Relaxed crystal structures

Rb2AgSbCl6 (Fm-3m), relaxed in r2SCAN+rVV10:
{"group": "Fm-3m", "cell": {"a": 10.542}, "sites": [["Rb", "8c", 0.25, 0.25, 0.25], ["Ag", "4a", 0, 0, 0], ["Sb", "4b", 0.5, 0.5, 0.5], ["Cl", "24e", 0.2505, 0, 0]]}

Rb2AgInCl6 (Fm-3m), relaxed in r2SCAN+rVV10:
{"group": "Fm-3m", "cell": {"a": 10.332}, "sites": [["Rb", "8c", 0.25, 0.25, 0.25], ["Ag", "4a", 0, 0, 0], ["In", "4b", 0.5, 0.5, 0.5], ["Cl", "24e", 0.2567, 0, 0]]}

Rb2LiGaBr6 (Fm-3m), relaxed in r2SCAN+rVV10:
{"group": "Fm-3m", "cell": {"a": 10.471}, "sites": [["Rb", "8c", 0.25, 0.25, 0.25], ["Li", "4a", 0, 0, 0], ["Ga", "4b", 0.5, 0.5, 0.5], ["Br", "24e", 0.2578, 0, 0]]}

Rb2LiInBr6 (Fm-3m), relaxed in r2SCAN+rVV10:
{"group": "Fm-3m", "cell": {"a": 10.698}, "sites": [["Rb", "8c", 0.25, 0.25, 0.25], ["Li", "4a", 0, 0, 0], ["In", "4b", 0.5, 0.5, 0.5], ["Br", "24e", 0.2509, 0, 0]]}

Rb2AgRhCl6 (Fm-3m), relaxed in r2SCAN+rVV10:
{"group": "Fm-3m", "cell": {"a": 9.966}, "sites": [["Rb", "8c", 0.25, 0.25, 0.25], ["Ag", "4a", 0, 0, 0], ["Rh", "4b", 0.5, 0.5, 0.5], ["Cl", "24e", 0.2633, 0, 0]]}

Rb2AgIrCl6 (Fm-3m), relaxed in r2SCAN+rVV10:
{"group": "Fm-3m", "cell": {"a": 9.996}, "sites": [["Rb", "8c", 0.25, 0.25, 0.25], ["Ag", "4a", 0, 0, 0], ["Ir", "4b", 0.5, 0.5, 0.5], ["Cl", "24e", 0.2639, 0, 0]]}

Rb2AgIrF6 (Fm-3m), relaxed in PBEsol:
{"group": "Fm-3m", "cell": {"a": 8.711}, "sites": [["Rb", "8c", 0.25, 0.25, 0.25], ["Ag", "4a", 0, 0, 0], ["Ir", "4b", 0.5, 0.5, 0.5], ["F", "24e", 0.2687, 0, 0]]}

Rb2AgIrBr6 (Fm-3m), relaxed in r2SCAN+rVV10:
{"group": "Fm-3m", "cell": {"a": 10.532}, "sites": [["Rb", "8c", 0.25, 0.25, 0.25], ["Ag", "4a", 0, 0, 0], ["Ir", "4b", 0.5, 0.5, 0.5], ["Br", "24e", 0.2623, 0, 0]]}

Rb2AgIrBr6 (Fm-3m), relaxed in r2SCAN:
{"group": "Fm-3m", "cell": {"a": 10.627}, "sites": [["Rb", "8c", 0.25, 0.25, 0.25], ["Ag", "4a", 0, 0, 0], ["Ir", "4b", 0.5, 0.5, 0.5], ["Br", "24e", 0.2634, 0, 0]]}

Rb2AgIrBr6 (R-3m), relaxed in r2SCAN+rVV10:
{"group": "R-3m", "cell": {"a": 7.379, "c": 38.128}, "sites": [["Rb", "6c", 0, 0, 0.1228], ["Rb", "6c", 0, 0, 0.298], ["Ag", "6c", 0, 0, 0.4143], ["Ir", "3a", 0, 0, 0], ["Ir", "3b", 0, 0, 0.5], ["Br", "18h", 0.1631, -0.1631, 0.463], ["Br", "18h", 0.1752, -0.1752, 0.6279]]}

Rb2AgIrBr6 (P-3m1), relaxed in r2SCAN+rVV10:
{"group": "P-3m1", "cell": {"a": 7.286, "c": 6.77}, "sites": [["Rb", "2d", "1/3", "2/3", 0.7916], ["Ir", "1a", 0, 0, 0], ["Ag", "1b", 0, 0, 0.5], ["Br", "6i", 0.1631, -0.1631, 0.2129]]}

Rb2LiRhBr6 (Fm-3m), relaxed in PBEsol:
{"group": "Fm-3m", "cell": {"a": 10.36}, "sites": [["Rb", "8c", 0.25, 0.25, 0.25], ["Li", "4a", 0, 0, 0], ["Rh", "4b", 0.5, 0.5, 0.5], ["Br", "24e", 0.261, 0, 0]]}

Rb2LiIrBr6 (Fm-3m), relaxed in r2SCAN+rVV10:
{"group": "Fm-3m", "cell": {"a": 10.404}, "sites": [["Rb", "8c", 0.25, 0.25, 0.25], ["Li", "4a", 0, 0, 0], ["Ir", "4b", 0.5, 0.5, 0.5], ["Br", "24e", 0.2599, 0, 0]]}

Rb2LiRhBr6 (Fm-3m), relaxed in r2SCAN+rVV10:
{"group": "Fm-3m", "cell": {"a": 10.387}, "sites": [["Rb", "8c", 0.25, 0.25, 0.25], ["Li", "4a", 0, 0, 0], ["Rh", "4b", 0.5, 0.5, 0.5], ["Br", "24e", 0.2598, 0, 0]]}

Rb2LiRhBr6 (Pnnm), relaxed in r2SCAN+rVV10:
{"group": "Pnnm", "cell": {"a": 6.295, "b": 12.455, "c": 7.271}, "sites": [["Rb", "4g", 0.2374, 0.3328, 0], ["Li", "2a", 0, 0, 0], ["Rh", "2d", 0, 0.5, 0.5], ["Br", "4g", 0.276, 0.8344, 0], ["Br", "8h", 0.2299, 0.5814, 0.2566]]}
